Relaxed structures from a DFT study of Ni on Si's site in Si2N2O (Cmc21)

They can include metastable forms and reference structures, such as a clean host or a free molecule. Learned potentials proposed many of the starting structures, and made any amorphous part.

A periodic cell (N64NiO32Si63, net moment 4 μB), relaxed in HSE06:
160
Lattice="-4.4433 -8.2584 -9.7141 4.4433 8.2584 -9.7141 13.33 2.7528 0" pbc="T T T"
N 1.95 -0.677 -17.752
N 6.402 2.074 -17.755
N 11.379 2.075 -17.757
O 8.896 1.138 -17.257
O 13.33 3.898 -17.225
Si 1.573 0.83 -16.988
Si 7.327 0.831 -17.001
Si 10.468 0.819 -17.009
Si 11.754 3.581 -16.994
N 2.491 -2.068 -15.325
N 1.971 0.687 -15.323
N 6.966 0.686 -15.326
N 10.848 0.66 -15.346
N 2.507 3.431 -15.325
N 6.385 3.444 -15.328
N 11.363 3.432 -15.326
O 4.477 1.595 -14.88
O 8.867 4.366 -14.909
O 8.889 -1.158 -14.815
O 0.006 -1.125 -14.838
Si 1.573 -0.814 -14.567
Si 7.323 -0.825 -14.568
Si 10.463 -0.838 -14.575
Si 2.917 1.923 -14.58
Si 6.034 1.929 -14.583
Si 11.755 1.915 -14.58
Si 7.315 4.689 -14.587
Si 10.428 4.692 -14.604
N 2.485 -3.432 -12.899
N 6.39 -3.433 -12.898
N 1.965 -0.673 -12.9
N 6.932 -0.678 -12.9
N 10.812 -0.72 -12.893
N 11.385 1.98 -12.927
N 2.656 2.065 -12.893
N 6.395 2.079 -12.906
N 6.989 4.832 -12.902
N 10.683 4.895 -12.938
N 15.296 7.566 -12.893
O 13.498 4.104 -12.45
O -0.005 -4.37 -12.378
O 4.442 -1.614 -12.377
O 8.884 1.133 -12.363
O 4.488 3.977 -12.367
O 8.851 6.776 -12.308
Si 10.459 0.801 -12.152
Si 1.656 0.864 -12.157
Ni 11.807 3.637 -12.215
Si -1.577 -4.697 -12.142
Si 1.57 -4.679 -12.142
Si 2.867 -1.925 -12.146
Si 6.015 -1.925 -12.143
Si 7.309 0.829 -12.144
Si 2.926 3.591 -12.143
Si 6.048 3.595 -12.149
Si 7.299 6.352 -12.136
Si 10.413 6.372 -12.143
N -1.952 -4.832 -10.467
N 1.948 -4.827 -10.47
N 6.926 -4.827 -10.473
N 2.482 -2.077 -10.475
N 6.393 -2.073 -10.473
N 2.002 0.679 -10.476
N 6.936 0.679 -10.474
N 10.837 0.672 -10.463
N 2.519 3.435 -10.475
N 6.415 3.427 -10.476
N 6.91 6.18 -10.468
N 10.842 6.19 -10.467
N 11.387 8.939 -10.47
N 15.283 8.935 -10.471
N 11.308 3.403 -10.399
O 4.439 -3.893 -9.953
O 8.883 -1.15 -9.953
O 0.007 -1.078 -9.958
O 8.877 4.367 -9.953
O 13.339 7.105 -9.95
O 0.003 -6.655 -9.946
O 4.462 1.618 -9.936
O 4.437 7.123 -9.949
Si -1.571 -6.34 -9.711
Si 1.576 -6.334 -9.712
Si 2.866 -3.58 -9.714
Si 6.013 -3.581 -9.715
Si 1.598 -0.81 -9.722
Si 7.309 -0.827 -9.719
Si 10.452 -0.844 -9.706
Si 2.89 1.931 -9.71
Si 6.033 1.927 -9.712
Si 11.769 1.864 -9.671
Si 7.294 4.683 -9.71
Si 10.417 4.733 -9.676
Si 6.008 7.434 -9.706
Si 11.771 7.437 -9.711
Si 14.916 7.423 -9.721
Si 16.194 10.186 -9.713
N 6.933 -0.672 -8.051
N 15.29 7.572 -8.051
N -1.952 -6.188 -8.041
N 2.487 -3.429 -8.044
N 6.397 -3.431 -8.048
N 1.949 -0.676 -8.046
N 10.834 -0.688 -8.037
N 11.397 2.046 -8.008
N 2.493 2.074 -8.043
N 6.41 2.079 -8.041
N 6.935 4.829 -8.038
N 10.836 4.832 -8.024
N 11.383 7.58 -8.04
O -0.001 -4.363 -7.537
O 4.44 -1.606 -7.538
O 8.891 1.141 -7.525
O 4.448 3.89 -7.525
O 13.324 3.897 -7.532
O 8.888 6.647 -7.526
Si -1.57 -4.685 -7.283
Si 1.572 -4.676 -7.287
Si 2.869 -1.921 -7.29
Si 6.015 -1.919 -7.301
Si 1.572 0.83 -7.289
Si 7.316 0.828 -7.284
Si 10.455 0.81 -7.264
Si 2.874 3.578 -7.284
Si 6.02 3.58 -7.281
Si 11.756 3.573 -7.272
Si 7.31 6.338 -7.279
Si 10.461 6.348 -7.269
N 2.483 -2.062 -5.619
N 6.396 -2.062 -5.638
N 1.943 0.681 -5.616
N 6.944 0.681 -5.613
N 10.827 0.67 -5.597
N 2.499 3.424 -5.613
N 6.394 3.433 -5.611
N 11.369 3.432 -5.608
N 10.835 6.193 -5.604
O 8.888 -1.153 -5.085
O -0.013 -1.142 -5.117
O 4.448 1.6 -5.095
O 8.882 4.367 -5.095
Si 1.557 -0.825 -4.863
Si 7.313 -0.833 -4.858
Si 2.874 1.917 -4.857
Si 6.021 1.922 -4.856
Si 11.748 1.921 -4.854
Si 7.308 4.683 -4.855
Si 10.453 4.682 -4.852
Si 10.462 -0.844 -4.844
N 1.91 -0.688 -3.187
N 6.929 -0.672 -3.187
N 2.499 2.053 -3.184
N 6.4 2.075 -3.185
N 11.382 2.07 -3.182
O 8.894 1.134 -2.671
O 13.323 3.911 -2.659
Si 1.563 0.824 -2.427
Si 7.32 0.83 -2.43
Si 10.467 0.817 -2.429
Si 11.752 3.58 -2.427
N 1.951 0.676 -0.757

A periodic cell (N64NiO32Si63, charge -1, net moment 3 μB), relaxed in HSE06:
160
Lattice="-4.4433 -8.2584 -9.7141 4.4433 8.2584 -9.7141 13.33 2.7528 0" pbc="T T T"
N 1.941 -0.679 -17.752
N 6.406 2.077 -17.755
N 11.375 2.076 -17.76
O 8.897 1.134 -17.255
O 13.327 3.898 -17.221
Si 1.57 0.828 -16.987
Si 7.326 0.826 -17.004
Si 10.47 0.819 -17.004
Si 11.749 3.58 -16.988
N 2.485 -2.07 -15.323
N 1.978 0.686 -15.324
N 6.967 0.689 -15.327
N 10.853 0.66 -15.345
N 2.506 3.428 -15.323
N 6.387 3.447 -15.328
N 11.356 3.431 -15.328
O 0.005 -1.117 -14.855
O 4.481 1.599 -14.881
O 8.868 4.373 -14.927
O 8.889 -1.155 -14.817
Si 1.567 -0.814 -14.566
Si 7.322 -0.824 -14.571
Si 10.463 -0.832 -14.569
Si 2.92 1.922 -14.577
Si 6.038 1.932 -14.581
Si 11.754 1.922 -14.563
Si 7.322 4.692 -14.589
Si 10.43 4.688 -14.581
N 2.484 -3.43 -12.897
N 6.393 -3.432 -12.901
N 1.966 -0.674 -12.901
N 6.933 -0.675 -12.902
N 10.807 -0.719 -12.89
N 11.403 1.979 -12.923
N 2.67 2.06 -12.889
N 6.398 2.081 -12.904
N 6.991 4.834 -12.904
N 10.677 4.889 -12.933
N 15.299 7.564 -12.894
O 13.504 4.114 -12.512
O -0.007 -4.374 -12.379
O 4.445 -1.616 -12.382
O 8.889 1.13 -12.365
O 4.491 3.979 -12.359
O 8.853 6.786 -12.316
Si 1.642 0.866 -12.165
Ni 11.826 3.642 -12.152
Si -1.583 -4.691 -12.14
Si 1.568 -4.677 -12.142
Si 2.869 -1.922 -12.144
Si 6.018 -1.924 -12.146
Si 7.319 0.831 -12.143
Si 10.475 0.819 -12.141
Si 2.929 3.588 -12.142
Si 6.054 3.598 -12.145
Si 7.308 6.354 -12.135
Si 10.417 6.355 -12.141
N -1.954 -4.838 -10.466
N 1.947 -4.824 -10.47
N 6.922 -4.828 -10.477
N 2.496 -2.071 -10.473
N 6.394 -2.073 -10.475
N 1.978 0.675 -10.478
N 6.934 0.677 -10.474
N 10.842 0.665 -10.459
N 2.513 3.432 -10.476
N 6.419 3.429 -10.472
N 6.903 6.18 -10.471
N 10.83 6.195 -10.467
N 11.39 8.944 -10.469
N 15.284 8.934 -10.474
N 11.389 3.429 -10.344
O 4.439 -3.896 -9.95
O 4.433 7.127 -9.952
O 0.004 -6.654 -9.941
O 0.005 -1.17 -9.937
O 8.885 -1.156 -9.946
O 4.456 1.619 -9.938
O 8.883 4.399 -9.94
O 13.334 7.115 -9.946
Si -1.572 -6.341 -9.71
Si 1.579 -6.334 -9.712
Si 2.865 -3.576 -9.715
Si 6.013 -3.579 -9.716
Si 1.569 -0.823 -9.724
Si 7.315 -0.828 -9.718
Si 10.461 -0.832 -9.71
Si 2.878 1.922 -9.714
Si 6.03 1.929 -9.713
Si 11.758 1.924 -9.698
Si 7.316 4.687 -9.709
Si 10.47 4.677 -9.703
Si 6.006 7.431 -9.708
Si 11.755 7.425 -9.717
Si 14.91 7.422 -9.722
Si 16.19 10.186 -9.714
N 6.399 -3.43 -8.051
N 6.929 -0.673 -8.052
N 15.292 7.573 -8.052
N -1.953 -6.193 -8.04
N 2.483 -3.427 -8.045
N 1.949 -0.672 -8.048
N 10.83 -0.696 -8.033
N 11.403 2.042 -8.004
N 2.489 2.072 -8.044
N 6.409 2.078 -8.041
N 6.931 4.832 -8.036
N 10.813 4.832 -8.013
N 11.377 7.58 -8.041
O -0.002 -4.371 -7.532
O 4.439 -1.609 -7.539
O 8.891 1.133 -7.52
O 4.447 3.886 -7.521
O 13.322 3.906 -7.511
O 8.878 6.671 -7.51
Si -1.574 -4.686 -7.284
Si 1.572 -4.676 -7.287
Si 2.865 -1.917 -7.292
Si 6.015 -1.923 -7.296
Si 1.564 0.83 -7.289
Si 7.318 0.825 -7.284
Si 10.464 0.813 -7.273
Si 2.871 3.576 -7.285
Si 6.021 3.58 -7.283
Si 11.745 3.576 -7.29
Si 7.307 6.339 -7.277
Si 10.451 6.34 -7.278
N 2.48 -2.061 -5.621
N 6.396 -2.065 -5.637
N 1.947 0.68 -5.616
N 6.941 0.679 -5.613
N 10.827 0.669 -5.598
N 2.494 3.424 -5.614
N 6.395 3.432 -5.611
N 11.369 3.434 -5.61
N 10.829 6.198 -5.604
O 8.887 -1.151 -5.083
O -0.013 -1.141 -5.111
O 4.447 1.605 -5.092
O 8.881 4.369 -5.089
Si 1.557 -0.824 -4.862
Si 7.309 -0.838 -4.852
Si 2.872 1.919 -4.857
Si 6.022 1.922 -4.855
Si 11.745 1.925 -4.861
Si 7.306 4.684 -4.854
Si 10.456 4.684 -4.859
Si 10.461 -0.843 -4.847
N 1.91 -0.689 -3.186
N 6.924 -0.667 -3.186
N 2.498 2.054 -3.183
N 6.403 2.079 -3.185
N 11.381 2.069 -3.185
O 8.894 1.134 -2.671
O 13.323 3.909 -2.656
Si 1.565 0.822 -2.427
Si 7.317 0.826 -2.43
Si 10.467 0.815 -2.431
Si 11.751 3.579 -2.431
N 1.951 0.674 -0.757

A periodic cell (N64NiO32Si63, charge -2, net moment 2 μB), relaxed in HSE06:
160
Lattice="-4.4433 -8.2584 -9.7141 4.4433 8.2584 -9.7141 13.33 2.7528 0" pbc="T T T"
N 1.935 -0.68 -17.755
N 6.417 2.082 -17.755
N 11.378 2.078 -17.763
O 8.907 1.132 -17.262
O 13.33 3.899 -17.216
Si 1.574 0.828 -16.983
Si 7.337 0.827 -17.006
Si 10.482 0.82 -17
Si 11.749 3.58 -16.976
N 2.481 -2.072 -15.324
N 2.014 0.683 -15.332
N 6.988 0.697 -15.326
N 10.868 0.657 -15.349
N 2.513 3.425 -15.321
N 11.348 3.428 -15.33
N 6.4 3.458 -15.33
O 8.88 4.388 -14.963
O 0.013 -1.103 -14.885
O 4.508 1.607 -14.925
O 8.893 -1.158 -14.826
Si 1.566 -0.803 -14.567
Si 7.33 -0.819 -14.571
Si 10.468 -0.826 -14.568
Si 2.952 1.921 -14.58
Si 6.056 1.942 -14.588
Si 7.346 4.701 -14.598
Si 10.444 4.69 -14.553
Si 11.761 1.933 -14.536
N 2.484 -3.432 -12.898
N 6.401 -3.432 -12.904
N 1.992 -0.674 -12.912
N 6.937 -0.671 -12.903
N 10.788 -0.738 -12.886
N 11.429 1.949 -12.921
N 2.783 2.053 -12.882
N 6.402 2.088 -12.907
N 7.018 4.84 -12.909
N 10.656 4.899 -12.932
N 15.308 7.554 -12.891
O 13.604 4.16 -12.759
O -0.011 -4.381 -12.379
O 4.454 -1.627 -12.383
O 8.893 1.124 -12.358
O 4.516 4.03 -12.352
O 8.852 6.831 -12.284
Si 2.873 -1.919 -12.151
Si 1.653 0.895 -12.225
Si -1.59 -4.693 -12.143
Si 1.566 -4.677 -12.143
Si 6.026 -1.923 -12.149
Si 7.328 0.836 -12.144
Si 10.495 0.83 -12.147
Si 2.963 3.59 -12.146
Si 6.072 3.611 -12.149
Ni 11.923 3.654 -12.1
Si 10.414 6.334 -12.146
Si 7.32 6.362 -12.134
N -1.954 -4.844 -10.466
N 1.947 -4.82 -10.471
N 6.916 -4.827 -10.482
N 2.496 -2.061 -10.48
N 6.398 -2.073 -10.479
N 1.945 0.692 -10.508
N 6.929 0.677 -10.476
N 10.839 0.658 -10.453
N 2.525 3.439 -10.483
N 6.419 3.427 -10.473
N 6.885 6.176 -10.476
N 10.822 6.198 -10.457
N 11.399 8.948 -10.466
N 15.285 8.935 -10.477
N 11.369 3.421 -10.267
O 4.437 -3.887 -9.952
O 4.428 7.138 -9.959
O 0.01 -6.652 -9.937
O -0.004 -1.186 -9.926
O 8.884 -1.164 -9.941
O 4.448 1.611 -9.933
O 8.872 4.42 -9.932
O 13.336 7.116 -9.941
Si -1.568 -6.343 -9.711
Si 1.586 -6.332 -9.712
Si 2.861 -3.565 -9.721
Si 6.014 -3.577 -9.717
Si 1.552 -0.81 -9.745
Si 7.315 -0.827 -9.719
Si 10.461 -0.832 -9.711
Si 2.864 1.919 -9.73
Si 6.024 1.927 -9.715
Si 11.743 1.928 -9.683
Si 7.31 4.69 -9.708
Si 10.468 4.669 -9.695
Si 6.002 7.431 -9.711
Si 11.751 7.419 -9.718
Si 14.912 7.422 -9.726
Si 16.185 10.19 -9.715
N 2.478 -3.418 -8.052
N 6.404 -3.431 -8.056
N 1.951 -0.661 -8.065
N 6.924 -0.672 -8.056
N 2.478 2.075 -8.056
N 15.299 7.575 -8.059
N -1.949 -6.197 -8.043
N 10.824 -0.708 -8.029
N 11.42 2.015 -7.971
N 6.41 2.076 -8.043
N 6.924 4.835 -8.035
N 10.79 4.835 -7.99
N 11.377 7.583 -8.037
O 0.001 -4.375 -7.531
O 4.44 -1.608 -7.55
O 8.892 1.125 -7.514
O 4.446 3.875 -7.522
O 13.314 3.911 -7.506
O 8.871 6.687 -7.502
Si -1.573 -4.692 -7.283
Si 1.578 -4.671 -7.287
Si 2.864 -1.907 -7.303
Si 6.016 -1.926 -7.295
Si 1.555 0.833 -7.297
Si 7.317 0.821 -7.282
Si 10.466 0.801 -7.262
Si 2.868 3.574 -7.29
Si 6.022 3.578 -7.282
Si 11.733 3.571 -7.297
Si 7.302 6.342 -7.276
Si 10.444 6.345 -7.272
N 2.481 -2.053 -5.63
N 6.404 -2.065 -5.647
N 1.947 0.681 -5.623
N 6.942 0.676 -5.612
N 10.824 0.66 -5.586
N 2.493 3.421 -5.618
N 6.397 3.429 -5.611
N 11.368 3.435 -5.608
N 10.825 6.209 -5.596
O -0.014 -1.14 -5.114
O 8.888 -1.148 -5.082
O 4.449 1.605 -5.094
O 8.881 4.372 -5.085
Si 1.557 -0.824 -4.867
Si 2.872 1.918 -4.861
Si 6.026 1.918 -4.854
Si 11.743 1.923 -4.865
Si 7.304 4.687 -4.856
Si 10.458 4.687 -4.862
Si 10.461 -0.854 -4.84
Si 7.307 -0.848 -4.846
N 1.908 -0.691 -3.191
N 6.921 -0.664 -3.183
N 2.502 2.047 -3.187
N 6.406 2.08 -3.184
N 11.384 2.065 -3.187
O 8.898 1.131 -2.673
O 13.325 3.906 -2.652
Si 1.568 0.818 -2.43
Si 7.318 0.821 -2.43
Si 10.47 0.809 -2.435
Si 11.751 3.576 -2.433
N 1.957 0.671 -0.76

A periodic cell (N64NiO32Si63, net moment 4 μB), relaxed in DD-r2SCAN (31.1% exact exchange):
160
Lattice="-4.4162 -8.2106 -9.6588 4.4162 8.2106 -9.6588 13.2486 2.7369 0" pbc="T T T"
N 6.356 2.06 -17.652
N 11.313 2.061 -17.653
N 1.932 -0.675 -17.648
O 8.84 1.133 -17.164
O 13.246 3.877 -17.128
Si 1.56 0.826 -16.89
Si 7.282 0.827 -16.904
Si 10.401 0.814 -16.912
Si 11.681 3.561 -16.895
N 10.772 0.655 -15.257
N 2.48 -2.054 -15.235
N 1.953 0.686 -15.232
N 6.929 0.684 -15.237
N 2.497 3.412 -15.234
N 6.337 3.427 -15.238
N 11.296 3.414 -15.234
O 0.004 -1.12 -14.765
O 4.45 1.581 -14.799
O 8.808 4.341 -14.843
O 8.833 -1.158 -14.734
Si 1.56 -0.81 -14.484
Si 7.278 -0.821 -14.483
Si 10.396 -0.836 -14.491
Si 2.901 1.91 -14.496
Si 5.995 1.917 -14.499
Si 11.682 1.899 -14.499
Si 7.269 4.662 -14.506
Si 10.355 4.665 -14.521
N 11.328 1.961 -12.853
N 10.593 4.863 -12.865
N 2.473 -3.413 -12.823
N 6.343 -3.415 -12.821
N 1.941 -0.67 -12.824
N 6.894 -0.675 -12.824
N 10.738 -0.72 -12.817
N 2.648 2.051 -12.817
N 6.352 2.066 -12.831
N 6.955 4.802 -12.828
N 15.197 7.519 -12.816
O 13.417 4.092 -12.36
O -0.007 -4.343 -12.311
O 4.412 -1.6 -12.31
O 8.832 1.129 -12.296
O 4.462 3.958 -12.299
Ni 11.735 3.619 -12.175
O 8.796 6.748 -12.237
Si -1.569 -4.67 -12.073
Si 1.558 -4.651 -12.073
Si 2.847 -1.912 -12.076
Si 5.974 -1.912 -12.073
Si 7.267 0.825 -12.075
Si 10.398 0.796 -12.085
Si 1.646 0.862 -12.085
Si 2.911 3.571 -12.073
Si 6.012 3.576 -12.08
Si 7.255 6.318 -12.067
Si 10.346 6.334 -12.077
N -1.936 -4.803 -10.405
N 1.929 -4.798 -10.409
N 6.888 -4.797 -10.41
N 2.469 -2.064 -10.413
N 6.346 -2.059 -10.41
N 1.991 0.676 -10.413
N 6.901 0.677 -10.412
N 10.764 0.671 -10.4
N 2.51 3.417 -10.413
N 6.371 3.409 -10.415
N 6.874 6.146 -10.406
N 10.772 6.154 -10.407
N 11.322 8.889 -10.408
N 15.183 8.886 -10.409
N 11.243 3.385 -10.328
O 0.002 -6.62 -9.891
O 4.41 -3.872 -9.899
O 0.007 -1.066 -9.903
O 8.827 -1.147 -9.899
O 4.437 1.607 -9.881
O 8.823 4.333 -9.899
O 4.409 7.079 -9.895
O 13.257 7.061 -9.896
Si -1.562 -6.306 -9.655
Si 1.564 -6.299 -9.656
Si 2.847 -3.561 -9.658
Si 5.974 -3.561 -9.659
Si 1.59 -0.805 -9.666
Si 7.264 -0.823 -9.663
Si 2.876 1.92 -9.653
Si 5.997 1.916 -9.656
Si 7.25 4.655 -9.655
Si 5.969 7.389 -9.65
Si 11.7 7.393 -9.656
Si 14.824 7.379 -9.666
Si 16.094 10.126 -9.656
Si 10.385 -0.841 -9.65
Si 11.699 1.842 -9.606
Si 10.346 4.714 -9.613
N -1.937 -6.155 -7.993
N 2.474 -3.411 -7.996
N 6.351 -3.413 -8
N 1.931 -0.674 -7.997
N 6.895 -0.67 -8.003
N 10.762 -0.687 -7.988
N 11.333 2.03 -7.956
N 2.482 2.059 -7.994
N 6.367 2.066 -7.994
N 6.898 4.799 -7.99
N 10.764 4.803 -7.973
N 11.318 7.534 -7.992
N 15.191 7.525 -8.003
O -0.003 -4.336 -7.498
O 4.411 -1.594 -7.5
O 8.836 1.137 -7.485
O 4.42 3.87 -7.485
O 13.241 3.876 -7.493
O 8.832 6.61 -7.487
Si 5.976 -1.907 -7.259
Si -1.561 -4.658 -7.241
Si 1.559 -4.649 -7.246
Si 2.85 -1.91 -7.247
Si 1.56 0.826 -7.246
Si 7.272 0.823 -7.242
Si 10.388 0.803 -7.219
Si 2.857 3.558 -7.242
Si 5.982 3.56 -7.239
Si 11.684 3.552 -7.227
Si 7.265 6.302 -7.237
Si 10.395 6.314 -7.225
N 2.47 -2.047 -5.585
N 6.349 -2.047 -5.605
N 1.924 0.679 -5.581
N 6.907 0.679 -5.579
N 10.752 0.667 -5.56
N 2.488 3.405 -5.579
N 6.348 3.415 -5.576
N 11.303 3.414 -5.571
N 10.76 6.16 -5.568
O 8.833 -1.151 -5.059
O -0.016 -1.138 -5.091
O 4.42 1.587 -5.07
O 8.826 4.339 -5.069
Si 1.543 -0.821 -4.834
Si 7.268 -0.83 -4.829
Si 10.396 -0.842 -4.814
Si 2.856 1.903 -4.829
Si 5.982 1.91 -4.828
Si 11.674 1.908 -4.824
Si 7.262 4.655 -4.827
Si 10.386 4.655 -4.822
N 1.889 -0.688 -3.166
N 6.891 -0.671 -3.166
N 2.488 2.038 -3.163
N 6.354 2.061 -3.164
N 11.316 2.056 -3.161
O 8.839 1.128 -2.658
O 13.24 3.891 -2.646
Si 1.55 0.819 -2.413
Si 7.274 0.824 -2.417
Si 10.401 0.813 -2.413
Si 11.679 3.56 -2.412
N 1.933 0.673 -0.75

A periodic cell (N64NiO32Si63, charge -1, net moment 3 μB), relaxed in DD-r2SCAN (31.1% exact exchange):
160
Lattice="-4.4162 -8.2106 -9.6588 4.4162 8.2106 -9.6588 13.2486 2.7369 0" pbc="T T T"
N 6.362 2.062 -17.652
N 11.311 2.061 -17.656
N 1.923 -0.677 -17.648
O 8.842 1.129 -17.16
O 13.245 3.877 -17.125
Si 1.559 0.824 -16.89
Si 7.282 0.821 -16.907
Si 10.404 0.814 -16.907
Si 11.678 3.56 -16.889
N 10.78 0.658 -15.255
N 2.475 -2.056 -15.233
N 1.961 0.683 -15.234
N 6.93 0.687 -15.238
N 2.496 3.41 -15.233
N 6.342 3.429 -15.238
N 11.291 3.413 -15.237
O 0.005 -1.113 -14.778
O 4.454 1.587 -14.798
O 8.813 4.347 -14.846
O 8.833 -1.153 -14.737
Si 1.556 -0.81 -14.483
Si 7.277 -0.82 -14.487
Si 10.397 -0.829 -14.485
Si 2.903 1.91 -14.493
Si 6 1.92 -14.498
Si 11.683 1.908 -14.48
Si 7.278 4.664 -14.506
Si 10.364 4.661 -14.497
N 10.605 4.86 -12.858
N 2.473 -3.413 -12.822
N 6.347 -3.415 -12.825
N 1.946 -0.673 -12.826
N 6.896 -0.674 -12.826
N 10.734 -0.718 -12.814
N 2.657 2.045 -12.813
N 11.342 1.963 -12.848
N 6.354 2.067 -12.829
N 6.954 4.804 -12.829
N 15.2 7.517 -12.818
O 13.418 4.088 -12.444
O -0.008 -4.347 -12.312
O 4.417 -1.603 -12.315
O 8.836 1.126 -12.299
O 4.464 3.957 -12.292
O 8.798 6.751 -12.247
Si -1.573 -4.664 -12.071
Si 1.557 -4.65 -12.072
Si 2.851 -1.91 -12.075
Si 5.979 -1.912 -12.076
Si 7.276 0.827 -12.074
Si 10.411 0.814 -12.071
Si 1.628 0.862 -12.096
Si 2.912 3.567 -12.072
Si 6.016 3.578 -12.075
Ni 11.749 3.62 -12.081
Si 7.263 6.318 -12.065
Si 10.351 6.319 -12.072
N -1.937 -4.809 -10.404
N 1.929 -4.795 -10.408
N 6.885 -4.798 -10.414
N 2.485 -2.057 -10.411
N 6.349 -2.059 -10.413
N 1.958 0.674 -10.417
N 6.897 0.675 -10.413
N 10.77 0.663 -10.397
N 2.503 3.414 -10.414
N 6.374 3.411 -10.411
N 6.865 6.145 -10.409
N 10.759 6.16 -10.406
N 11.325 8.893 -10.407
N 15.185 8.884 -10.411
N 11.327 3.413 -10.281
O 0.003 -6.619 -9.887
O 4.411 -3.876 -9.896
O 0.004 -1.166 -9.883
O 8.831 -1.152 -9.892
O 4.428 1.605 -9.884
O 8.829 4.37 -9.885
O 4.405 7.083 -9.898
O 13.252 7.07 -9.891
Si -1.562 -6.306 -9.654
Si 1.568 -6.299 -9.656
Si 2.848 -3.556 -9.66
Si 5.975 -3.559 -9.66
Si 1.558 -0.819 -9.668
Si 7.27 -0.824 -9.662
Si 10.396 -0.828 -9.655
Si 2.86 1.91 -9.658
Si 5.992 1.916 -9.658
Si 7.272 4.658 -9.652
Si 5.967 7.387 -9.652
Si 11.684 7.381 -9.661
Si 14.818 7.378 -9.665
Si 16.091 10.126 -9.658
Si 11.686 1.912 -9.64
Si 10.405 4.649 -9.646
N -1.936 -6.16 -7.992
N 2.472 -3.409 -7.998
N 6.354 -3.413 -8.002
N 1.931 -0.67 -8
N 6.891 -0.672 -8.004
N 10.758 -0.694 -7.985
N 11.337 2.028 -7.955
N 2.479 2.058 -7.996
N 6.364 2.063 -7.994
N 6.893 4.802 -7.988
N 10.741 4.802 -7.964
N 11.312 7.534 -7.993
N 15.193 7.527 -8.004
O -0.002 -4.344 -7.492
O 4.411 -1.598 -7.499
O 8.837 1.129 -7.481
O 4.419 3.865 -7.481
O 13.24 3.886 -7.47
O 8.822 6.635 -7.471
Si 2.847 -1.905 -7.25
Si 5.976 -1.911 -7.254
Si -1.564 -4.659 -7.241
Si 1.562 -4.649 -7.245
Si 1.553 0.826 -7.246
Si 7.274 0.82 -7.242
Si 10.399 0.809 -7.231
Si 2.854 3.556 -7.243
Si 5.983 3.56 -7.241
Si 11.673 3.556 -7.246
Si 7.262 6.303 -7.235
Si 10.385 6.304 -7.235
N 6.352 -2.051 -5.603
N 2.469 -2.047 -5.587
N 1.93 0.678 -5.581
N 6.904 0.677 -5.579
N 10.755 0.666 -5.564
N 2.484 3.406 -5.579
N 6.35 3.414 -5.577
N 11.304 3.416 -5.575
N 10.756 6.164 -5.569
O -0.014 -1.137 -5.086
O 8.832 -1.147 -5.057
O 4.42 1.592 -5.066
O 8.826 4.341 -5.062
Si 1.545 -0.821 -4.833
Si 7.265 -0.834 -4.824
Si 10.396 -0.84 -4.818
Si 2.855 1.906 -4.828
Si 5.984 1.909 -4.827
Si 11.673 1.912 -4.833
Si 7.262 4.656 -4.826
Si 10.39 4.656 -4.83
N 1.892 -0.687 -3.166
N 6.886 -0.665 -3.166
N 2.487 2.039 -3.163
N 6.358 2.065 -3.164
N 11.316 2.054 -3.164
O 8.84 1.128 -2.659
O 13.241 3.889 -2.643
Si 1.553 0.818 -2.413
Si 7.273 0.822 -2.415
Si 10.402 0.811 -2.417
Si 11.679 3.559 -2.416
N 1.934 0.671 -0.75
